Relaxed structures from a DFT study of the bcc Mo(110) / 3.6 S atoms per nm² / bcc Mo(110) junction

They can include metastable forms and reference structures, such as a clean host or a free molecule. Learned potentials proposed many of the starting structures, and made any amorphous part.

One of the parted halves (Mo40S), relaxed in r2SCAN with the first 16 atoms held:
41
Lattice="7.7178 0 0 2.5726 7.2764 0 0 0 34" pbc="T T F"
Mo 3.859 0 6.5
Mo 1.286 0.91 6.5
Mo 6.431 1.819 6.5
Mo 3.859 2.729 6.5
Mo 1.286 3.638 6.5
Mo 6.431 4.548 6.5
Mo 3.859 5.457 6.5
Mo 9.004 6.367 6.5
Mo 0 0 8.728
Mo 5.145 0.91 8.728
Mo 2.573 1.819 8.728
Mo 7.718 2.729 8.728
Mo 5.145 3.638 8.728
Mo 2.573 4.548 8.728
Mo 7.718 5.457 8.728
Mo 5.145 6.367 8.728
Mo 3.859 2.729 10.941
Mo 9.005 6.367 10.942
Mo 3.86 0.001 10.966
Mo 1.287 0.909 10.963
Mo 6.431 1.818 10.958
Mo 1.288 3.639 10.958
Mo 6.432 4.548 10.963
Mo 3.859 5.456 10.966
Mo 7.714 0.014 13.213
Mo 5.118 0.888 13.154
Mo 2.561 1.83 13.216
Mo 7.719 2.728 13.193
Mo 5.159 3.627 13.216
Mo 2.602 4.568 13.154
Mo 7.724 5.442 13.213
Mo 5.146 6.367 13.222
Mo 3.861 0 15.296
Mo 6.366 1.766 15.338
Mo 3.86 2.728 15.308
Mo 1.356 3.689 15.337
Mo 3.86 5.456 15.296
Mo 9.005 6.366 15.308
Mo 1.272 0.93 15.396
Mo 6.449 4.526 15.396
S 7.712 2.738 17.049

One of the parted halves (Mo38S), relaxed in r2SCAN with the first 16 atoms held:
39
Lattice="7.7178 0 0 2.5726 7.2764 0 0 0 34" pbc="T T F"
Mo 3.87 0.01 24.252
Mo 1.298 0.92 24.252
Mo 6.443 1.83 24.252
Mo 3.87 2.739 24.252
Mo 1.298 3.649 24.252
Mo 6.443 4.558 24.252
Mo 3.87 5.468 24.252
Mo 9.016 6.377 24.252
Mo 0.011 0.01 26.48
Mo 5.157 0.92 26.48
Mo 2.584 1.83 26.48
Mo 7.729 2.739 26.48
Mo 5.157 3.649 26.48
Mo 2.584 4.558 26.48
Mo 7.729 5.468 26.48
Mo 5.157 6.377 26.48
S 6.303 4.247 16.372
Mo 7.662 0.031 17.732
Mo 5.164 0.853 17.713
Mo 2.536 1.677 17.73
Mo 7.644 2.662 17.683
Mo 7.726 5.598 17.717
Mo 5.175 6.338 17.694
Mo 1.301 3.661 19.733
Mo 3.872 0.004 19.798
Mo 1.316 0.912 19.771
Mo 6.422 1.857 19.797
Mo 3.84 2.743 19.79
Mo 6.458 4.567 19.83
Mo 3.906 5.449 19.798
Mo 9.062 6.383 19.835
Mo 7.716 0.006 22.04
Mo 5.156 0.919 22.048
Mo 2.588 1.835 22.004
Mo 7.746 2.738 22.016
Mo 5.148 3.64 22.025
Mo 2.584 4.556 22.033
Mo 7.713 5.451 22.02
Mo 5.145 6.381 22.027

One of the parted halves (Mo32S), relaxed in r2SCAN with the first 16 atoms held:
33
Lattice="7.7178 0 0 2.5726 7.2764 0 0 0 34" pbc="T T F"
Mo 3.87 0.01 24.252
Mo 1.298 0.92 24.252
Mo 6.443 1.83 24.252
Mo 3.87 2.739 24.252
Mo 1.298 3.649 24.252
Mo 6.443 4.558 24.252
Mo 3.87 5.468 24.252
Mo 9.016 6.377 24.252
Mo 0.011 0.01 26.48
Mo 5.157 0.92 26.48
Mo 2.584 1.83 26.48
Mo 7.729 2.739 26.48
Mo 5.157 3.649 26.48
Mo 2.584 4.558 26.48
Mo 7.729 5.468 26.48
Mo 5.157 6.377 26.48
S 2.597 1.811 18.16
Mo 3.858 0.025 19.81
Mo 1.311 3.634 19.811
Mo 1.225 0.864 19.867
Mo 6.444 1.829 19.896
Mo 3.943 2.795 19.867
Mo 6.446 4.556 19.905
Mo 3.871 5.467 19.897
Mo 9.013 6.378 19.905
Mo 5.146 0.927 22.001
Mo 2.585 1.829 22.023
Mo 7.74 2.731 22.001
Mo 2.589 4.546 22.003
Mo 7.73 5.467 22.001
Mo 5.153 6.389 22.003
Mo 5.183 3.667 22.061
Mo 10.276 7.268 22.061

One of the parted halves (Mo40S2), relaxed in r2SCAN with the first 16 atoms held:
42
Lattice="7.7178 0 0 2.5726 7.2764 0 0 0 34" pbc="T T F"
Mo 3.859 0 6.5
Mo 1.286 0.91 6.5
Mo 6.431 1.819 6.5
Mo 3.859 2.729 6.5
Mo 1.286 3.638 6.5
Mo 6.431 4.548 6.5
Mo 3.859 5.457 6.5
Mo 9.004 6.367 6.5
Mo 0 0 8.728
Mo 5.145 0.91 8.728
Mo 2.573 1.819 8.728
Mo 7.718 2.729 8.728
Mo 5.145 3.638 8.728
Mo 2.573 4.548 8.728
Mo 7.718 5.457 8.728
Mo 5.145 6.367 8.728
Mo 1.286 0.909 10.922
Mo 6.432 4.548 10.922
Mo 6.432 1.82 10.967
Mo 3.859 2.728 10.97
Mo 1.286 3.636 10.966
Mo 3.859 5.459 10.967
Mo 9.004 6.367 10.97
Mo 6.431 7.275 10.967
Mo 7.717 2.728 13.114
Mo 5.144 6.366 13.114
Mo 5.145 0.908 13.22
Mo 2.58 1.823 13.227
Mo 5.139 3.634 13.226
Mo 2.572 4.547 13.22
Mo 7.725 5.461 13.228
Mo 10.284 7.273 13.227
Mo 1.287 0.91 15.303
Mo 6.488 1.861 15.337
Mo 8.944 3.594 15.337
Mo 6.432 4.547 15.302
Mo 3.914 5.5 15.337
Mo 6.373 7.23 15.336
Mo 3.863 2.728 15.472
Mo 9.007 6.366 15.47
S 5.143 0.907 17.059
S 2.585 4.525 17.06

One of the parted halves (Mo38), relaxed in r2SCAN with the first 16 atoms held:
38
Lattice="7.7178 0 0 2.5726 7.2764 0 0 0 34" pbc="T T F"
Mo 3.87 0.01 24.252
Mo 1.298 0.92 24.252
Mo 6.443 1.83 24.252
Mo 3.87 2.739 24.252
Mo 1.298 3.649 24.252
Mo 6.443 4.558 24.252
Mo 3.87 5.468 24.252
Mo 9.016 6.377 24.252
Mo 0.011 0.01 26.48
Mo 5.157 0.92 26.48
Mo 2.584 1.83 26.48
Mo 7.729 2.739 26.48
Mo 5.157 3.649 26.48
Mo 2.584 4.558 26.48
Mo 7.729 5.468 26.48
Mo 5.157 6.377 26.48
Mo 7.65 0.14 17.682
Mo 5.233 0.791 17.682
Mo 2.589 1.72 17.754
Mo 7.762 2.696 17.752
Mo 7.695 5.512 17.751
Mo 5.15 6.487 17.755
Mo 3.866 0.01 19.811
Mo 1.302 0.921 19.811
Mo 6.438 1.864 19.796
Mo 3.86 2.739 19.794
Mo 1.315 3.654 19.774
Mo 6.425 4.553 19.774
Mo 3.881 5.469 19.795
Mo 9.02 6.344 19.795
Mo 0.006 0.015 22.04
Mo 5.162 0.915 22.04
Mo 2.591 1.836 22.019
Mo 7.737 2.745 22.025
Mo 5.152 3.647 22.023
Mo 2.588 4.56 22.023
Mo 7.721 5.462 22.025
Mo 5.149 6.371 22.019

One of the parted halves (Mo40S), relaxed in r2SCAN with the first 16 atoms held:
41
Lattice="7.7178 0 0 2.5726 7.2764 0 0 0 34" pbc="T T F"
Mo 3.859 0 6.5
Mo 1.286 0.91 6.5
Mo 6.431 1.819 6.5
Mo 3.859 2.729 6.5
Mo 1.286 3.638 6.5
Mo 6.431 4.548 6.5
Mo 3.859 5.457 6.5
Mo 9.004 6.367 6.5
Mo 0 0 8.728
Mo 5.145 0.91 8.728
Mo 2.573 1.819 8.728
Mo 7.718 2.729 8.728
Mo 5.145 3.638 8.728
Mo 2.573 4.548 8.728
Mo 7.718 5.457 8.728
Mo 5.145 6.367 8.728
Mo 1.287 0.909 10.942
Mo 6.432 4.548 10.941
Mo 6.432 1.82 10.966
Mo 3.859 2.729 10.963
Mo 1.285 3.637 10.958
Mo 3.861 5.459 10.958
Mo 9.004 6.367 10.963
Mo 6.431 7.276 10.966
Mo 5.146 0.909 13.222
Mo 2.568 1.834 13.213
Mo 7.69 2.707 13.154
Mo 5.134 3.649 13.216
Mo 2.573 4.548 13.193
Mo 7.731 5.446 13.215
Mo 5.175 6.387 13.154
Mo 2.579 7.261 13.213
Mo 1.287 0.909 15.308
Mo 6.433 1.819 15.296
Mo 8.939 3.584 15.338
Mo 6.432 4.548 15.308
Mo 3.928 5.507 15.337
Mo 6.432 7.275 15.296
Mo 3.845 2.749 15.395
Mo 9.021 6.345 15.397
S 2.558 4.569 17.049

One of the parted halves (Mo38S), relaxed in r2SCAN with the first 16 atoms held:
39
Lattice="7.7178 0 0 2.5726 7.2764 0 0 0 34" pbc="T T F"
Mo 3.87 0.01 24.252
Mo 1.298 0.92 24.252
Mo 6.443 1.83 24.252
Mo 3.87 2.739 24.252
Mo 1.298 3.649 24.252
Mo 6.443 4.558 24.252
Mo 3.87 5.468 24.252
Mo 9.016 6.377 24.252
Mo 0.011 0.01 26.48
Mo 5.157 0.92 26.48
Mo 2.584 1.83 26.48
Mo 7.729 2.739 26.48
Mo 5.157 3.649 26.48
Mo 2.584 4.558 26.48
Mo 7.729 5.468 26.48
Mo 5.157 6.377 26.48
S 1.436 3.96 16.37
Mo 7.721 0.077 17.711
Mo 5.226 0.898 17.732
Mo 2.566 1.87 17.695
Mo 7.734 2.609 17.718
Mo 7.816 5.546 17.682
Mo 5.205 6.531 17.73
Mo 6.441 4.546 19.733
Mo 3.853 0.018 19.771
Mo 1.297 0.927 19.798
Mo 6.398 1.823 19.836
Mo 3.837 2.758 19.799
Mo 9.002 3.641 19.83
Mo 3.901 5.464 19.789
Mo 9.037 6.35 19.797
Mo 0.012 0.012 22.048
Mo 5.169 0.925 22.04
Mo 2.595 1.826 22.027
Mo 7.746 2.756 22.02
Mo 5.157 3.651 22.032
Mo 2.593 4.567 22.025
Mo 7.713 5.469 22.016
Mo 5.153 6.372 22.003

One of the parted halves (Mo46S), relaxed in r2SCAN with the first 16 atoms held:
47
Lattice="7.7178 0 0 2.5726 7.2764 0 0 0 34" pbc="T T F"
Mo 3.859 0 6.5
Mo 1.286 0.91 6.5
Mo 6.431 1.819 6.5
Mo 3.859 2.729 6.5
Mo 1.286 3.638 6.5
Mo 6.431 4.548 6.5
Mo 3.859 5.457 6.5
Mo 9.004 6.367 6.5
Mo 0 0 8.728
Mo 5.145 0.91 8.728
Mo 2.573 1.819 8.728
Mo 7.718 2.729 8.728
Mo 5.145 3.638 8.728
Mo 2.573 4.548 8.728
Mo 7.718 5.457 8.728
Mo 5.145 6.367 8.728
Mo 6.426 1.817 10.947
Mo 3.856 5.453 10.948
Mo 9.009 6.367 10.947
Mo 3.859 0.001 10.955
Mo 1.285 0.909 10.961
Mo 3.857 2.735 10.957
Mo 9.001 3.639 10.961
Mo 6.429 4.547 10.968
Mo 7.712 0.007 13.177
Mo 5.149 0.906 13.174
Mo 2.583 1.831 13.178
Mo 7.728 2.735 13.191
Mo 5.145 3.633 13.187
Mo 2.571 4.555 13.2
Mo 7.711 5.451 13.181
Mo 5.137 6.366 13.196
Mo 1.283 0.933 15.421
Mo 6.421 1.851 15.434
Mo 3.851 2.718 15.431
Mo 1.326 3.664 15.418
Mo 6.42 4.547 15.442
Mo 3.868 5.446 15.42
Mo 9.005 6.352 15.439
Mo 6.405 7.272 15.371
Mo 7.701 5.481 17.435
Mo 0.048 0.067 17.508
Mo 2.584 1.721 17.473
Mo 7.709 2.754 17.488
Mo 5.166 6.463 17.462
Mo 5.109 0.851 17.582
S 6.68 1.442 19.262

One of the parted halves (Mo32S), relaxed in r2SCAN with the first 16 atoms held:
33
Lattice="7.7178 0 0 2.5726 7.2764 0 0 0 34" pbc="T T F"
Mo 3.87 0.01 24.252
Mo 1.298 0.92 24.252
Mo 6.443 1.83 24.252
Mo 3.87 2.739 24.252
Mo 1.298 3.649 24.252
Mo 6.443 4.558 24.252
Mo 3.87 5.468 24.252
Mo 9.016 6.377 24.252
Mo 0.011 0.01 26.48
Mo 5.157 0.92 26.48
Mo 2.584 1.83 26.48
Mo 7.729 2.739 26.48
Mo 5.157 3.649 26.48
Mo 2.584 4.558 26.48
Mo 7.729 5.468 26.48
Mo 5.157 6.377 26.48
S 5.158 3.647 18.16
Mo 6.429 1.844 19.81
Mo 3.882 5.454 19.811
Mo 3.87 0.01 19.897
Mo 1.295 0.922 19.905
Mo 3.798 2.685 19.868
Mo 1.298 3.648 19.896
Mo 6.515 4.615 19.867
Mo 9.019 6.376 19.905
Mo 0.012 0.01 22.001
Mo 5.152 0.931 22.003
Mo 7.719 2.747 22.001
Mo 5.158 3.648 22.023
Mo 2.595 4.551 22.002
Mo 5.16 6.366 22.003
Mo 2.558 1.811 22.061
Mo 7.755 5.487 22.061
